Relaxed structures from a DFT study of gaseous AlPhCl; name: chloro(phenyl)aluminium

They can include metastable forms and fragments. An ion may have rearranged or come apart. Learned potentials proposed many of the starting structures.

The neutral form of AlPhCl (1 Al, 6 C, 1 Cl and 5 H atoms, doublet), relaxed in ωB97X-D3(BJ):
13
pbc="F F F"
Al -0.341 -2.948 -0.267
C 1.026 -0.363 -0.165
C 1.126 1.023 -0.032
C -0.022 1.787 0.195
C -1.269 1.165 0.288
C -1.365 -0.222 0.155
C -0.222 -1.009 -0.075
H 1.932 -0.951 -0.345
H 2.102 1.511 -0.105
H 0.056 2.873 0.299
H -2.168 1.763 0.464
H -2.35 -0.695 0.231
Cl 1.494 -3.934 -0.642

The cation of AlPhCl (1 Al, 6 C, 1 Cl and 5 H atoms, charge +1, singlet), relaxed in ωB97X-D3(BJ):
13
pbc="F F F"
Al 0.382 -2.378 -1.453
C 1.034 0.28 -0.635
C 0.838 1.455 0.087
C -0.251 1.566 0.956
C -1.154 0.51 1.113
C -0.972 -0.671 0.399
C 0.126 -0.792 -0.482
H 1.892 0.21 -1.311
H 1.538 2.286 -0.028
H -0.4 2.491 1.52
H -2.002 0.607 1.795
H -1.688 -1.489 0.534
Cl 0.657 -4.076 -2.496

The anion of AlPhCl (1 Al, 6 C, 1 Cl and 5 H atoms, charge -1, singlet), relaxed in ωB97X-D3(BJ):
13
pbc="F F F"
Al -0.033 -1.522 2.733
C 1.046 0.434 0.774
C 1.193 1.194 -0.394
C 0.29 1.027 -1.447
C -0.751 0.1 -1.315
C -0.879 -0.649 -0.14
C 0.013 -0.507 0.942
H 1.767 0.579 1.591
H 2.012 1.918 -0.485
H 0.395 1.615 -2.366
H -1.465 -0.038 -2.136
H -1.699 -1.371 -0.051
Cl -1.89 -2.782 2.293
